Relaxed point defects in Bi3SbTe6 (P21/m)

Each is one defect in a periodic cell, named by the atoms that it adds and removes. Nearby atoms may have rearranged, and its site needn't be the most stable one. Unless it was free, the lattice is the bulk crystal's, which may come from another functional.

One interstitial La atom (Bi18LaSb6Te36, charge +3), relaxed in r2SCAN+rVV10:
61
Lattice="13.0187 0 -0.0185 0 13.0211 0 -4.3224 0 12.6018" pbc="T T T"
Sb 10.575 5.597 0.237
Sb 10.657 1.116 0.252
Sb 10.513 9.838 0.297
Te 4.834 1.098 0.831
Te 4.817 5.403 0.841
Te 4.819 9.786 0.954
Te 12.278 7.677 1.333
Te 12.338 3.285 1.355
Te 12.306 11.932 1.36
Bi 7.021 3.247 1.774
Bi 6.933 7.597 1.821
Bi 6.951 11.932 1.858
Te 9.05 1.102 2.612
Te 9.016 5.427 2.623
Te 8.989 9.758 2.705
Te 2.152 1.122 3.233
Te 2.099 5.458 3.2
Te 2.099 9.812 3.246
Bi -0.701 1.278 3.895
Bi -0.747 5.364 3.949
Bi -0.724 9.831 4.036
Te 5.672 3.25 4.776
Te 5.698 7.607 4.876
Te 5.649 11.877 4.898
Bi 2.651 3.29 5.445
Bi 2.689 7.603 5.398
Bi 2.64 11.981 5.452
Te -0.424 7.524 6.039
Te -0.452 3.29 6.07
Te -0.491 12.066 6.05
Te 9.033 1.064 6.204
Te 9.068 5.385 6.237
Te 9.002 9.709 6.456
Bi 5.983 1.123 7.03
Bi 5.999 5.365 7.049
Bi 5.894 9.745 7.17
Te 2.97 1.135 7.661
Te 2.994 5.451 7.669
Te 2.81 9.772 7.708
La -1.201 9.747 8.128
Bi 9.529 3.192 8.202
Bi 9.301 7.301 8.438
Bi 9.246 12.103 8.373
Te 6.773 3.224 9.245
Te 6.549 7.492 9.321
Te 6.509 11.981 9.299
Te -0.047 3.263 9.805
Te -0.057 7.483 10.038
Te -0.075 12.065 10.012
Bi 2.024 1.197 10.801
Bi 2.016 5.33 10.801
Te -3.233 9.72 10.929
Bi 1.911 9.812 10.91
Te -3.374 1.047 11.068
Te -3.388 5.362 11.106
Te 4.134 3.256 11.659
Te 4.053 7.601 11.744
Te 4.029 11.949 11.768
Sb -1.616 3.155 12.164
Sb -1.777 7.446 12.328
Sb -1.793 11.894 12.298

One interstitial La atom (Bi18LaSb6Te36, charge +1), relaxed in r2SCAN+rVV10:
61
Lattice="13.0187 0 -0.0185 0 13.0211 0 -4.3224 0 12.6018" pbc="T T T"
Sb 10.442 1.263 0.304
Sb 10.488 9.734 0.331
Sb 10.455 5.49 0.447
Te 4.689 1.039 0.908
Te 4.69 9.832 0.858
Te 4.722 5.453 1.033
La 2.082 11.932 0.973
Te 12.107 3.293 1.575
Te 12.113 7.589 1.656
Bi 6.908 11.919 1.741
Te 11.923 11.974 1.662
Bi 6.872 3.305 1.895
Bi 6.881 7.62 1.87
Te 8.852 1.087 2.662
Te 8.884 9.788 2.703
Te 8.839 5.46 2.81
Te 1.905 1.126 3.378
Te 1.928 5.419 3.36
Te 1.934 9.731 3.396
Bi -0.965 1.221 4.29
Bi -0.935 9.648 4.29
Bi -0.822 5.456 4.423
Te 5.64 3.283 4.818
Te 5.679 7.521 4.836
Te 5.608 11.917 4.773
Bi 2.678 3.332 5.607
Bi 2.697 7.499 5.595
Bi 2.636 11.925 5.582
Te 9.099 1.484 6.108
Te -0.55 11.937 6.14
Te 9.134 9.311 6.182
Te -0.356 3.24 6.403
Te -0.324 7.612 6.414
Te 9.221 5.419 6.563
Bi 6.096 1.084 7.032
Bi 6.114 9.726 7.008
Bi 6.119 5.402 7.085
Te 3.138 9.702 7.728
Bi 9.524 11.919 7.708
Te 3.137 1.144 7.76
Te 3.077 5.421 7.791
Bi 9.472 3.214 8.507
Bi 9.43 7.572 8.602
Te 6.873 11.917 9.137
Te 6.617 3.205 9.266
Te 6.557 7.583 9.259
Te 0.618 12.066 9.333
Te -0.233 3.247 10.088
Te -0.326 7.651 10.097
Sb -1.973 11.869 10.417
Bi 1.871 9.767 10.841
Bi 1.954 1.168 10.926
Bi 1.684 5.48 10.955
Te -3.54 5.357 11.257
Te -3.541 1.183 11.41
Te -3.708 9.548 11.441
Te 4.065 11.908 11.667
Te 4.042 3.384 11.793
Te 4.006 7.579 11.781
Sb -1.801 3.245 12.473
Sb -1.965 7.5 12.463

One interstitial La atom (Bi18LaSb6Te36, charge +2, atomic moments summing to 0.6 μB), relaxed in r2SCAN+rVV10:
61
Lattice="13.0187 0 -0.0185 0 13.0211 0 -4.3224 0 12.6018" pbc="T T T"
Sb 10.467 1.217 0.287
Sb 10.411 9.762 0.289
Sb 10.482 5.457 0.424
Te 4.724 1.054 0.932
Te 4.713 9.79 0.877
Te 4.764 5.386 1.016
La 2.156 11.957 1.011
Te 12.144 3.266 1.522
Te 12.124 7.625 1.524
Te 11.942 11.972 1.618
Bi 6.903 11.907 1.735
Bi 6.919 3.267 1.945
Bi 6.901 7.592 1.903
Te 8.889 1.036 2.652
Te 8.884 9.778 2.698
Te 8.901 5.438 2.817
Te 1.906 1.149 3.394
Te 1.979 5.416 3.381
Te 1.962 9.737 3.404
Bi -0.911 9.662 4.233
Bi -0.963 1.198 4.287
Bi -0.795 5.444 4.353
Te 5.598 11.941 4.782
Te 5.604 3.342 4.853
Te 5.661 7.523 4.868
Bi 2.646 3.334 5.637
Bi 2.674 7.51 5.613
Bi 2.624 11.933 5.588
Te 9.027 1.607 6.041
Te -0.561 11.92 6.146
Te 9.083 9.342 6.181
Te -0.404 3.263 6.369
Te -0.372 7.613 6.351
Te 9.209 5.48 6.622
Bi 6.065 1.127 7.038
Bi 6.075 9.743 7.025
Bi 6.104 5.434 7.142
Bi 9.442 11.992 7.571
Te 3.084 9.734 7.747
Te 3.09 1.122 7.793
Te 3.048 5.44 7.811
Bi 9.449 3.232 8.522
Bi 9.414 7.628 8.633
Te 6.867 11.945 9.117
Te 6.608 3.215 9.308
Te 6.557 7.644 9.316
Te 0.442 12.049 9.42
Te -0.207 3.229 10.025
Te -0.272 7.626 10.032
Sb -2.199 11.749 10.313
Bi 1.871 9.754 10.832
Bi 1.946 1.168 10.905
Bi 1.749 5.442 10.924
Te -3.466 5.368 11.25
Te -3.483 1.125 11.411
Te 4.049 11.911 11.646
Te 4.013 3.347 11.812
Te 3.977 7.577 11.792
Te -3.6 9.538 11.778
Sb -1.72 3.237 12.426
Sb -1.732 7.402 12.465
